Relaxed point defects in SnGeO4 (P21/c)

Each is one defect in a periodic cell, named by the atoms that it adds and removes. Nearby atoms may have rearranged, and its site needn't be the most stable one. Unless it was free, the lattice is the bulk crystal's, which may come from another functional.

One O vacancy (Ge16O63Sn16), relaxed in r2SCANh:
95
Lattice="6.0434 0 9.0333 -0.0468 0 18.0666 -6.0668 -9.2038 0" pbc="T T T"
Sn -1.536 -2.328 2.242
Ge -4.49 -6.83 2.328
O 0.079 -1.355 3.111
O -3.1 -6.076 3.191
O -4.675 -8.257 3.6
O -1.42 -3.809 3.614
O -1.427 -5.562 5.379
O 1.388 -0.8 5.402
O -2.959 -7.694 5.834
O -0.122 -3.278 5.901
Sn 1.498 -2.334 6.735
Ge -1.547 -6.911 6.76
O -2.966 -5.935 7.61
O 3.087 -1.354 7.609
O -0.138 -6.126 7.687
O -0.126 -1.52 7.667
O -4.49 -8.434 8.096
O -1.688 -8.246 8.142
O 1.596 -3.826 8.12
O -1.65 -3.632 8.159
Sn -0.04 -4.594 9.016
Ge 2.977 -0.038 9
Sn -0.067 -9.068 9.175
O 1.557 -5.618 9.883
O -1.654 -5.402 9.916
O 1.566 -0.994 9.874
O 4.365 -0.846 9.918
O -3.191 -7.916 10.387
O 2.885 -3.301 10.428
O 0.069 -3.109 10.381
Sn -1.447 -7.056 11.114
Ge -4.537 -6.912 11.278
Ge 1.476 -2.311 11.284
O -3.08 -6.167 12.135
O 0.079 -5.989 12.092
O 0.066 -1.346 12.15
O 2.884 -1.528 12.194
O -1.438 -8.441 12.625
O -1.425 -3.814 12.637
O -4.683 -8.244 12.683
O 1.376 -3.657 12.686
Sn -3.05 -4.654 13.503
Ge -0.037 -0.002 13.549
Sn 2.992 -0.003 13.533
Ge 6.015 -0.02 13.549
Ge -0.037 -4.578 13.577
Sn 3.002 -4.571 13.59
O -1.437 -5.569 14.408
O 1.364 -5.413 14.44
O 4.6 -0.973 14.412
O 1.369 -0.786 14.459
O -0.147 -7.877 14.936
O -2.967 -7.708 14.9
O 3.069 -3.067 14.925
O -0.133 -3.242 14.974
Ge -1.56 -6.911 15.803
Sn 1.467 -6.914 15.801
Ge 4.498 -2.295 15.808
Sn 1.446 -2.239 15.868
O -0.154 -6.113 16.708
O -2.979 -5.942 16.658
O 3.083 -1.314 16.691
O -0.176 -1.431 16.762
O -4.509 -8.37 17.207
O -1.674 -8.234 17.216
O 1.571 -3.798 17.159
O -1.664 -3.637 17.214
Ge -3.078 -4.614 18.047
Ge -3.098 -9.195 18.079
Sn -0.047 -4.608 18.06
Ge 2.978 -4.604 18.055
Sn 6.005 -0.011 18.058
O 1.573 -5.571 18.913
O -1.677 -5.41 18.965
O 1.55 -0.934 18.96
O 4.381 -0.784 18.986
O 0.074 -7.704 19.41
O 2.881 -3.256 19.45
O 0.056 -3.116 19.421
O -3.195 -7.845 19.491
Sn -1.534 -6.902 20.326
Ge 1.457 -2.308 20.324
Sn 4.493 -2.305 20.323
O 0.071 -5.939 21.176
O 2.869 -1.518 21.235
O -1.465 -8.413 21.667
O 1.373 -3.656 21.714
Ge -0.049 -4.611 22.572
Sn 2.973 -0.008 22.569
O 4.586 -0.961 23.438
O 1.361 -5.416 23.471
O 3.093 -3.125 23.918
O -0.17 -7.862 23.968
Sn 1.445 -6.912 24.835
Ge 4.488 -2.282 24.856
